Relaxed point defects in Zr4AlC3 (P63/mmc)

Each is one defect in a periodic cell, named by the atoms that it adds and removes. Nearby atoms may have rearranged, and its site needn't be the most stable one. Unless it was free, the lattice is the bulk crystal's, which may come from another functional.

Se in place of one C atom (Al14C41SeZr56), relaxed in r2SCAN:
112
Lattice="-8.3513 -2.893 0 6.681 -5.7859 0 0 0 25.3003" pbc="T T T"
C -1.67 -8.677 0.004
C -3.339 -5.787 0.004
C -0.002 -5.787 0.004
C 3.343 -5.786 0.006
C -5.012 -2.891 0.006
C -1.671 -2.895 0.006
C 1.67 -2.893 0.009
Zr -1.67 -6.75 1.314
Zr 1.669 -6.75 1.317
Zr -6.68 -3.856 1.317
Zr -3.34 -3.858 1.317
Zr -0.001 -3.857 1.317
Zr 3.341 -3.858 1.317
Zr -1.67 -0.963 1.317
C 0 -7.715 2.784
C -5.011 -4.821 2.786
C -1.67 -4.821 2.784
C 1.67 -4.822 2.786
C 5.01 -4.822 2.784
C -3.341 -1.929 2.787
C 0 -1.929 2.786
Zr -3.34 -5.786 3.948
Zr -0.001 -5.786 3.948
Zr 1.67 -2.893 3.95
Zr 0 0.001 3.948
Zr 3.341 -5.786 3.95
Zr -5.011 -2.893 3.95
Zr -1.67 -2.893 3.95
Al -1.67 -6.75 6.317
Al 1.663 -6.746 6.316
Al -6.686 -3.854 6.315
Al -3.34 -3.866 6.316
Al 0 -3.863 6.315
Al 3.345 -3.854 6.315
Al -1.663 -0.96 6.316
Zr -1.669 -8.677 8.682
Zr -3.339 -5.788 8.682
Zr -0.002 -5.786 8.682
Zr 3.342 -5.785 8.676
Zr -5.012 -2.892 8.676
Zr -1.671 -2.895 8.676
Zr 1.67 -2.893 8.673
C -0.003 -7.715 9.846
C -5.012 -4.82 9.847
C -1.668 -4.823 9.846
C 1.672 -4.821 9.847
C 5.011 -4.819 9.846
C -3.341 -1.929 9.844
C -0.001 -1.93 9.847
Zr -1.67 -6.75 11.324
Zr 1.672 -6.745 11.307
Zr -6.682 -3.865 11.308
Zr -3.346 -3.858 11.307
Zr 0.007 -3.855 11.308
Zr 3.335 -3.853 11.308
Zr -1.666 -0.969 11.307
C -3.344 -5.785 12.629
C 0.002 -5.783 12.629
C 3.329 -5.791 12.618
C -5.001 -2.9 12.618
C -1.669 -2.881 12.618
C 1.67 -2.893 12.628
C 0.001 -0.004 12.629
Zr 0.082 -7.763 13.899
Zr 4.928 -4.869 13.899
Zr -1.669 -4.726 13.899
Zr -5.013 -4.827 13.953
Zr 1.667 -4.817 13.953
Zr -3.341 -1.929 13.952
Zr 0.006 -1.928 13.953
C 1.683 -6.732 15.431
C -6.681 -3.859 15.418
C -3.362 -3.856 15.431
C 0.002 -3.856 15.418
C 3.338 -3.857 15.418
C -1.661 -0.984 15.431
Se -1.67 -6.75 15.533
Zr 3.369 -5.793 16.588
Zr -5.019 -2.865 16.588
Zr -1.69 -2.914 16.588
Zr 1.67 -2.893 16.571
Zr -3.549 -5.678 16.777
Zr 0.198 -5.66 16.777
Zr 0.011 -0.234 16.777
Al 0.106 -7.743 19.002
Al 4.934 -4.899 19.002
Al -5.24 -4.695 19.008
Al -1.699 -4.716 19.002
Al 1.894 -4.687 19.008
Al 0.005 -2.19 19.008
Al -3.341 -1.929 18.97
Zr -3.355 -5.787 21.331
Zr 0.006 -5.773 21.331
Zr 0.008 -0.012 21.331
Zr 3.341 -5.792 21.385
Zr -5.006 -2.89 21.385
Zr -1.675 -2.89 21.385
Zr 1.67 -2.893 21.402
C -1.67 -6.75 22.486
C 1.662 -6.744 22.528
C -6.684 -3.851 22.536
C -3.341 -3.868 22.528
C -0.004 -3.863 22.536
C 3.348 -3.858 22.536
C -1.661 -0.96 22.528
Zr -0.004 -7.711 23.989
Zr -5.007 -4.823 24.002
Zr -1.671 -4.827 23.989
Zr 1.667 -4.824 24.002
Zr 5.015 -4.82 23.989
Zr -3.341 -1.929 24.006
Zr -0.001 -1.925 24.002
